Relaxed structures from a DFT study of gaseous Si(NsBu2); name: (di-sec-butylamido)silicon

They can include metastable forms and fragments. An ion may have rearranged or come apart. Learned potentials proposed many of the starting structures.

The neutral form of Si(NsBu2) (8 C, 18 H, 1 N and 1 Si atoms, doublet), relaxed in ωB97X-D3(BJ):
28
pbc="F F F"
Si 1.363 1.836 0.397
C -0.647 0.824 -2.815
C -1.276 1.484 -1.591
C -1.082 0.687 -0.294
C -1.833 1.321 0.876
N 0.36 0.508 0.011
C 0.791 -0.905 -0.012
C 2.295 -1.052 -0.215
C 0.291 -1.66 1.235
C 0.867 -1.165 2.559
H -1.084 -0.171 -3.001
H 0.439 0.696 -2.681
H -0.804 1.432 -3.72
H -2.359 1.621 -1.754
H -0.851 2.492 -1.441
H -1.5 -0.321 -0.461
H -2.913 1.377 0.663
H -1.465 2.343 1.06
H -1.689 0.735 1.797
H 0.3 -1.367 -0.888
H 2.613 -0.554 -1.145
H 2.872 -0.608 0.609
H 2.556 -2.12 -0.285
H -0.81 -1.596 1.267
H 0.527 -2.73 1.1
H 0.418 -1.707 3.406
H 0.664 -0.092 2.707
H 1.957 -1.309 2.615

The cation of Si(NsBu2) (8 C, 18 H, 1 N and 1 Si atoms, charge +1, singlet), relaxed in ωB97X-D3(BJ):
28
pbc="F F F"
Si 1.827 -1.35 -0.098
C 0.01 0.405 2.872
C -1.079 0.154 1.832
C -0.695 -0.824 0.714
C -0.388 -2.237 1.206
N 0.499 -0.369 -0.027
C 0.535 0.943 -0.705
C 1.94 1.09 -1.29
C -0.587 1.078 -1.743
C -0.583 0.017 -2.84
H 0.287 -0.512 3.416
H 0.925 0.823 2.42
H -0.339 1.129 3.622
H -1.982 -0.253 2.316
H -1.394 1.107 1.376
H -1.527 -0.878 -0.007
H 0.488 -2.257 1.884
H -0.217 -2.932 0.362
H -1.224 -2.656 1.786
H 0.396 1.716 0.067
H 2.165 0.295 -2.028
H 2.711 1.086 -0.497
H 2.057 2.041 -1.829
H -0.493 2.084 -2.184
H -1.556 1.077 -1.218
H -0.687 -1.001 -2.431
H 0.335 0.048 -3.448
H -1.427 0.177 -3.527

The anion of Si(NsBu2) (8 C, 18 H, 1 N and 1 Si atoms, charge -1, triplet), relaxed in ωB97X-D3(BJ):
28
pbc="F F F"
Si 0.088 2.009 -1.738
C 2.242 0.647 1.101
C 2.238 -0.062 -0.249
C 0.853 -0.568 -0.693
C 0.999 -1.31 -2.034
N -0.132 0.504 -0.743
C -1.46 0.203 -0.226
C -2.123 -1.027 -0.867
C -1.496 0.109 1.314
C -1.278 1.463 1.985
H 1.667 1.581 1.033
H 3.27 0.899 1.415
H 1.789 0.02 1.89
H 2.608 0.633 -1.023
H 2.932 -0.924 -0.228
H 0.531 -1.308 0.068
H 0.048 -1.764 -2.348
H 1.296 -0.59 -2.813
H 1.762 -2.108 -1.973
H -2.08 1.075 -0.506
H -1.598 -1.961 -0.602
H -3.169 -1.128 -0.529
H -2.121 -0.926 -1.963
H -2.466 -0.315 1.635
H -0.725 -0.609 1.647
H -1.134 1.366 3.076
H -2.142 2.127 1.814
H -0.4 1.964 1.555
